Relaxed structures: amorphous Zn29Sn27In24Ga20 oxide

A learned potential made each cell by melting and quenching, and DFT then relaxed it at 0 K.

A cell of the glass, with its volume free (Ga8In10O61Sn11Zn12), relaxed in r2SCAN+rVV10:
102
Lattice="10.8351 0 0 0 10.8351 0 0 0 10.8351" pbc="T T T"
O 10.183 0.08 0.105
O 8.967 8.119 0.22
In 3.028 0.163 0.261
O 6.353 3.094 0.3
In 1.462 5.119 0.303
O 0.236 6.693 0.64
O 7.636 10.688 0.989
In 5.81 9.58 1.144
O 8.415 5.394 1.196
Zn 1.727 8.069 1.206
O 0.547 3.456 1.295
O 3.681 2.883 1.508
Zn 6.472 5.91 1.55
Ga 9.446 6.952 1.517
O 2.662 6.426 1.68
Zn 9.287 3.588 1.799
Ga 0.154 10.827 1.777
O 1.876 0.71 1.922
O 3.812 9.478 1.871
O 6.468 7.784 2.15
In 5.604 2.6 2.272
O 0.406 9.088 2.283
Sn 1.966 2.678 2.471
O 7.671 2.447 2.639
Zn 8.195 0.584 2.735
O 5.649 4.685 2.868
O 5.413 0.63 3.117
O 10.094 0.983 3.07
O 9.213 7.447 3.295
Ga 2.547 6.259 3.47
O 9.429 4.453 3.565
Ga 7.495 8.244 3.589
O 1.981 4.46 3.699
Sn 3.841 10.29 3.681
O 7.76 10.002 3.925
O 1.577 1.944 4.28
In 0.153 8.95 4.304
Zn 8.105 3.196 4.363
Zn 0.153 4.922 4.457
O 1.03 6.877 4.474
O 3.963 6.512 4.588
O 2.161 9.762 4.582
Zn 8.647 5.976 4.66
O 5.052 8.985 4.717
Ga 10.524 1.598 4.85
Sn 5.29 5.029 4.803
O 7.208 4.603 5.286
O 7.466 7.459 5.3
O 8.675 1.752 5.438
O 4.302 3.388 5.365
In 6.383 10.566 5.366
O 4.059 0.557 5.484
O 0.223 0.062 5.731
In 2.166 3.485 5.665
O 10.812 3.248 5.849
O 9.92 5.809 6.236
O 10.265 8.419 6.239
Sn 4.623 7.76 6.385
Sn 2.289 10.821 6.405
O 5.357 5.895 6.64
Sn 0.895 6.936 6.596
O 2.608 8.097 6.589
O 8.393 10.331 6.626
Ga 4.52 2.094 6.748
O 6.219 1.274 6.776
O 1.534 5.056 6.926
O 2.531 1.936 7.029
Sn 8.109 8.341 7.049
O 6.142 9.095 7.084
Zn 7.188 5.189 7.153
Sn 8.155 1.51 7.399
Ga 10.264 10.19 7.377
Sn 10.338 4.32 7.581
O 8.26 3.568 7.904
O 1.201 10.032 7.925
O 3.682 10.29 7.989
O 10.004 1.133 8.149
O 7.561 6.775 8.145
O 4.556 2.807 8.465
O 4.306 7.629 8.503
O 1.001 7.289 8.593
Sn 2.547 8.638 8.665
O 9.293 9.049 8.668
Zn 2.496 2.855 8.835
In 5.609 10.453 8.765
O 0.538 3.393 8.985
O 7.503 0.577 9.122
O 9.74 5.48 9.162
Zn 6.019 7.232 9.342
Zn 10.145 7.357 9.621
O 2.885 4.565 9.86
O 1.83 1.456 10.046
Sn 10.696 1.773 9.958
O 6.55 8.975 10.032
In 8.096 4.594 10.075
In 4.764 3.956 10.2
Ga 8.436 9.718 10.318
O 6.154 5.591 10.373
O 2.265 9.127 10.544
O 5.007 0.324 10.685
Zn 7.38 1.539 10.817
O 9.06 2.741 10.763

A cell of the glass, with its volume free (Ga8In10O61Sn11Zn12), relaxed in r2SCAN+rVV10:
102
Lattice="10.8023 0 0 0 10.8023 0 0 0 10.8023" pbc="T T T"
O 6.591 5.926 0.136
In 4.226 9.71 0.134
O 9.138 2.795 0.231
O 6.097 8.634 0.263
Zn 0.62 9.301 0.282
Sn 7.75 4.269 0.39
Zn 3.261 4.301 0.58
Ga 2 1.048 0.695
Zn 5.569 1.53 0.718
O 2.087 2.91 0.697
O 0.92 7.413 0.65
O 8.707 7.781 1.035
O 6.269 3.159 1.349
Ga 10.048 6.536 1.339
Sn 5.231 6.824 1.351
O 8.703 0.004 1.523
O 3.78 0.677 1.48
O 0.662 0.155 1.681
O 3.588 8.159 1.654
In 7.361 9.133 1.922
O 10.553 4.715 1.959
O 6.304 0.415 2.281
O 7.892 4.937 2.276
O 2.316 5.358 2.339
Sn 1.933 7.321 2.425
O 5.018 5.33 2.788
O 6.035 7.806 2.88
Ga 0.082 1.168 3.097
O 9.249 2.193 3.108
Ga 6.258 4.002 3.056
O 0.006 7.429 3.064
Ga 7.952 0.773 3.15
Ga 9.088 4.059 3.346
Ga 1.078 4.318 3.35
O 1.34 2.468 3.353
In 4.62 0.745 3.474
O 8.019 9.687 3.85
Zn 3.639 5.286 4.02
O 5.297 2.713 4.177
O 2.814 7.289 4.287
Zn 4.659 8.019 4.253
O 10.372 0.009 4.442
In 9.792 8.648 4.41
O 10.348 4.688 4.529
O 7.467 4.196 4.612
O 3.103 0.646 4.845
O 5.254 9.879 4.762
O 2.307 4.405 4.923
O 7.555 1.126 4.976
In 2.245 2.381 5.366
O 8.205 7.58 5.355
Sn 6.938 9.13 5.673
Sn 6.593 2.744 5.835
O 0.209 2.338 5.937
O 5.601 7.349 5.869
Sn 9.454 0.916 6.012
O 0.101 8.473 6.116
In 1.772 7.28 6.235
Zn 3.927 10.319 6.222
In 7.224 5.98 6.258
Sn 10.232 4.112 6.47
O 8.536 2.648 6.706
O 8.511 10.034 6.731
O 3.271 8.548 6.781
O 5.917 4.371 6.874
O 0.877 5.545 6.99
O 5.643 1.527 7.166
O 8.93 5.341 7.266
O 10.748 0.274 7.478
O 2.537 2.799 7.512
O 5.918 9.429 7.465
Ga 4.798 7.772 7.69
O 3.034 0.297 7.814
Sn 10.147 9.218 7.92
Zn 2.349 4.643 8.036
O 3.785 5.967 8.002
Zn 0.895 1.776 8.236
Zn 6.649 0.106 8.419
O 6.343 6.745 8.374
Sn 4.132 1.801 8.46
O 10.474 3.466 8.471
O 9.005 7.694 8.488
O 0.996 8.028 8.552
Zn 2.428 9.438 8.559
Zn 8.536 2.866 8.66
In 10.433 6.143 8.714
Sn 5.418 4.995 8.853
O 8.102 1.01 9.202
O 7.067 3.889 9.356
O 3.883 8.311 9.37
O 4.273 3.461 9.555
O 1.397 5.258 9.71
O 5.162 0.624 9.843
Zn 2.595 6.863 9.829
O 9.958 9.764 9.93
In 7.63 7.504 9.977
O 0.477 1.524 10.162
O 2.239 10.249 10.45
O 9.423 5.52 10.535
Sn 9.445 0.764 10.653
In 0.252 3.723 10.721
O 4.067 5.869 10.8

A cell of the glass, with its volume free (Ga8In10O61Sn11Zn12), relaxed in r2SCAN+rVV10:
102
Lattice="10.806 0 0 0 10.806 0 0 0 10.806" pbc="T T T"
Zn 10.143 8.62 0.023
Zn 7.156 7.182 0.335
O 1.33 9.051 0.294
In 1.424 4.693 0.445
Ga 1.555 0.074 0.453
O 9.196 1.017 0.538
O 3.389 0.41 0.577
O 10.042 4.203 0.744
In 4.585 9.552 0.681
O 1.522 2.601 0.806
Sn 3.648 2.374 0.951
Sn 7.366 1.124 1.299
O 5.68 2.408 1.336
O 5.39 5.835 1.293
O 6.407 8.725 1.285
Sn 6.693 4.246 1.409
O 3.362 4.308 1.638
O 7.952 5.88 1.579
O 3.569 7.752 1.636
In 10.423 2.239 1.698
O 0.628 0.331 2
O 1.061 5.921 2.034
Zn 9.895 5.963 1.958
O 10.166 8.056 1.972
O 8.109 2.871 2.123
In 1.523 7.958 2.24
Ga 4.559 6.64 2.788
O 4.895 10.287 2.796
O 7.757 10.723 2.826
O 3.386 2.068 3.008
Sn 6.535 9.183 3.304
O 6.397 4.535 3.509
Sn 3.013 4.03 3.583
Zn 7.504 6.148 3.634
O 2.162 9.607 3.717
Ga 0.689 0.18 3.812
O 10.27 1.821 3.788
Zn 9.019 3.418 3.918
O 9.456 5.288 3.911
O 5.751 7.444 3.872
Zn 9.962 8.354 3.895
O 3.398 5.976 4.062
Sn 3.719 0.398 4.151
O 1.185 3.88 4.329
O 8.162 7.865 4.273
Zn 8.687 0.536 4.407
O 0.821 7.398 4.521
O 10.17 10.074 4.84
O 1.884 1.031 4.99
O 5.325 1.352 5.025
O 7.978 2.222 5.08
In 6.089 3.278 5.148
O 4.076 3.841 5.313
Sn 0.166 5.587 5.257
O 6.832 9.775 5.298
In 2.441 8.555 5.636
O 3.998 10.067 5.806
Sn 0.963 2.529 5.928
Ga 7.399 8.099 6.022
Ga 3.732 5.553 6.121
O 10.172 3.757 6.2
O 1.877 5.287 6.412
Sn 5.718 0.162 6.631
O 3.696 7.292 6.711
O 6.582 6.669 6.811
O 10.406 1.27 6.853
O 10.302 6.437 6.936
Sn 8.704 2.457 6.982
O 7.117 3.775 6.992
In 10.38 9.964 7.071
O 8.707 8.601 7.235
O 2.263 2.648 7.412
O 1.397 9.075 7.355
O 7.587 0.78 7.486
O 4.619 4.77 7.718
O 5.159 1.691 7.905
O 5.969 9.485 7.945
Ga 3.957 3.056 8.036
Zn 4.925 7.913 8.053
In 1.143 5.891 8.233
Sn 6.587 5.239 8.314
Ga 9.312 7.214 8.416
O 8.544 5.546 8.92
O 8.878 2.597 9.007
In 7.678 9.863 9.041
O 9.744 10.086 9.089
Zn 6.561 2.061 9.248
O 0.458 4.145 9.208
Zn 1.859 8.719 9.213
Zn 1.6 2.504 9.285
O 0.127 7.35 9.377
O 5.885 6.728 9.496
O 1.082 0.728 9.624
Zn 9.994 1.082 9.58
O 3.809 8.538 9.723
Ga 9.472 4.189 9.774
O 2.462 5.803 9.838
O 3.5 3.007 9.851
O 8.39 8.085 9.979
O 6.663 3.908 10.062
O 6.571 0.385 10.405
In 4.114 6.575 10.604

A cell of the glass, with its volume free (Ga8In10O61Sn11Zn12), relaxed in r2SCAN+rVV10:
102
Lattice="10.6945 0 0 0 10.6945 0 0 0 10.6945" pbc="T T T"
O 5.737 6.078 0.222
Zn 4.488 10.17 0.179
Sn 7.696 6.57 0.28
O 9.403 7.668 0.285
O 6.203 0.325 0.542
O 7.248 2.835 0.723
O 1.779 3.001 0.714
Ga 1.698 1.087 0.932
Sn 2.458 4.953 0.855
O 1.062 9.94 0.916
In 5.214 2.36 1.061
O 2.95 7.033 1.076
Ga 10.133 9.052 1.276
O 3.527 0.875 1.437
O 8.875 10.423 1.523
O 4.129 4.228 1.592
O 10.035 3.432 1.776
Sn 4.909 7.048 1.809
Zn 6.97 9.748 1.82
O 6.927 7.797 1.885
O 4.496 9.075 1.932
Ga 8.231 3.649 2.001
O 8.171 5.487 2.13
O 0.482 7.949 2.393
In 2.369 8.807 2.444
O 0.848 1.401 2.651
O 1.415 5.174 2.69
Zn 9.523 0.937 2.984
O 5.229 2.34 3.222
O 5.614 5.804 3.199
Sn 0.674 3.336 3.346
In 3.289 1.197 3.506
O 8.088 2.441 3.507
Zn 4.462 4.233 3.485
Sn 0.157 6.52 3.671
O 6.773 10.288 3.695
Sn 7.419 6.429 3.78
O 3.705 7.563 3.792
O 2.638 3.111 4.014
O 2.306 10.146 4.051
O 9.788 10.085 4.133
O 9.115 7.385 4.235
In 5.026 9.144 4.334
O 10.128 4.769 4.395
Sn 6.461 1.445 4.56
O 6.704 7.962 4.902
O 10.58 2.238 4.959
O 4.61 0.46 5.058
Zn 8.642 3.322 5.212
O 1.249 7.094 5.25
Sn 8.245 9.341 5.23
In 0.636 0.075 5.314
O 7.427 5.021 5.263
O 4.196 4.801 5.365
O 7.997 0.793 5.677
In 3.474 6.828 5.784
Ga 2.986 3.377 5.88
O 6.006 2.784 6.045
O 2.226 1.559 6.232
Ga 5.912 4.837 6.334
Zn 10.176 5.279 6.325
O 1.39 4.306 6.388
O 4.276 8.848 6.352
O 9.723 8.925 6.65
Ga 3.443 10.583 6.581
O 1.744 9.726 6.811
Sn 0.4 2.589 6.986
O 9.325 3.619 7.086
Sn 0.756 7.958 7.077
O 7.22 9.473 7.1
O 5.152 6.384 7.218
O 10.397 0.781 7.324
Zn 8.362 0.508 7.571
O 3.715 3.371 7.607
O 2.381 6.814 7.615
O 10.181 6.504 7.728
In 5.698 8.319 7.917
O 4.301 0.749 7.987
Sn 5.569 2.346 8.021
O 6.337 4.279 8.149
Zn 2.134 4.869 8.232
Zn 8.62 8.488 8.309
O 7.422 1.862 8.655
Zn 8.185 3.839 8.717
O 1.281 3.09 8.754
Ga 2.962 2.09 8.932
O 0.849 8.442 9.138
Zn 5.154 5.43 9.167
O 7.263 7.456 9.158
In 0.332 10.577 9.179
O 8.983 10.158 9.293
O 4.385 8.789 9.531
In 2.733 7.6 9.615
O 3.288 5.468 9.695
Zn 10.256 6.456 9.673
O 2.149 0.67 9.777
O 4.567 2.587 9.82
O 8.769 5.04 10.075
O 10.051 1.8 10.192
O 0.77 5.196 10.441
In 8.116 1.011 10.546
Ga 0.077 3.43 10.646

A cell of the glass, with its volume free (Ga8In10O61Sn11Zn12), relaxed in r2SCAN+rVV10:
102
Lattice="10.8101 0 0 0 10.8101 0 0 0 10.8101" pbc="T T T"
O 7.334 4.343 0.126
O 8.233 9.667 0.085
O 2.798 7.717 0.22
O 2.942 1.628 0.376
Sn 9.152 5.223 0.395
O 5.379 10.213 0.556
O 4.93 6.139 0.696
In 0.796 8.1 0.745
In 1.531 3.18 0.768
Zn 5.33 8.165 0.856
O 6.387 1.798 1.117
O 10.272 3.742 1.141
Zn 4.668 4.227 1.058
Zn 3.982 0.431 1.317
Zn 8.465 7.907 1.379
O 9.173 1.007 1.64
Ga 3.286 6.537 1.623
In 7.265 10.618 1.826
O 10.11 8.802 2.019
O 2.949 4.665 2.087
O 6.778 8.51 2.083
O 8.818 6.104 2.174
O 1.701 7.282 2.507
O 1.053 2.24 2.58
Ga 6.541 2.696 2.732
Sn 9.914 2.585 2.812
O 4.291 7.63 2.849
O 5.416 4.104 2.868
O 8.12 3.502 3.111
O 3.43 10.523 3.079
Zn 2.034 1.045 3.646
O 6.304 1.057 3.579
Ga 5.964 7.976 3.635
Zn 2.788 8.682 3.625
O 8.228 10.005 3.693
Sn 3.754 4.129 4.001
Sn 8.495 5.443 4.021
In 0.777 6.254 4.008
Sn 9.944 9.138 4.01
O 10.329 4.438 4.102
O 3.808 2.153 4.234
Ga 4.742 0.301 4.343
O 0.853 10.225 4.327
O 6.961 6.719 4.476
O 9.822 7.182 4.531
O 9.671 1.574 4.582
O 5.629 9.428 4.683
Zn 7.901 0.717 4.793
O 2.06 4.836 4.794
O 2.095 7.681 5.23
O 4.474 5.525 5.339
O 1.524 1.911 5.486
O 7.722 4.571 5.708
Sn 0.075 0.627 5.955
In 0.575 3.738 5.962
O 4.007 0.032 6.067
Zn 6.187 5.895 6.094
O 9.682 9.774 6.071
O 7.124 1.143 6.447
Zn 3.222 1.744 6.497
Sn 3.035 6.352 6.525
Zn 2.704 9.347 6.503
Zn 5.563 9.409 6.581
O 10.325 5.289 6.88
O 4.527 3.186 6.977
O 4.178 8.053 6.955
O 10.242 2.237 7.202
Ga 6.056 2.305 7.314
O 2.034 4.716 7.333
O 1.202 10.274 7.353
Sn 8.501 4.887 7.52
Ga 10.577 9.074 7.673
Zn 8.06 0.396 7.94
O 7.128 6.326 7.859
O 1.817 7.379 7.998
O 6.738 9.695 8.083
O 7.166 3.511 8.238
O 2.507 2.077 8.286
O 9.812 7.57 8.306
O 4.223 5.766 8.402
Sn 3.389 3.854 8.677
O 9.568 10.3 8.693
In 0.58 5.861 8.773
O 5.84 1.244 8.959
Ga 10.036 2.561 8.997
O 3.65 9.98 9.024
In 3.591 7.824 9.111
In 7.972 8.279 9.073
O 9.641 4.385 9.232
In 2.104 0.492 9.543
Ga 5.447 10.218 9.469
O 8.525 1.622 9.661
In 6.051 5.832 9.735
O 5.638 8.08 9.718
O 4.961 3.697 10.045
O 1.971 4.466 10.005
Sn 6.776 2.607 10.142
O 0.334 1.697 10.162
O 7.961 6.795 10.525
O 0.756 9.939 10.579
Sn 9.8 0.139 10.699
O 10.774 6.385 10.74
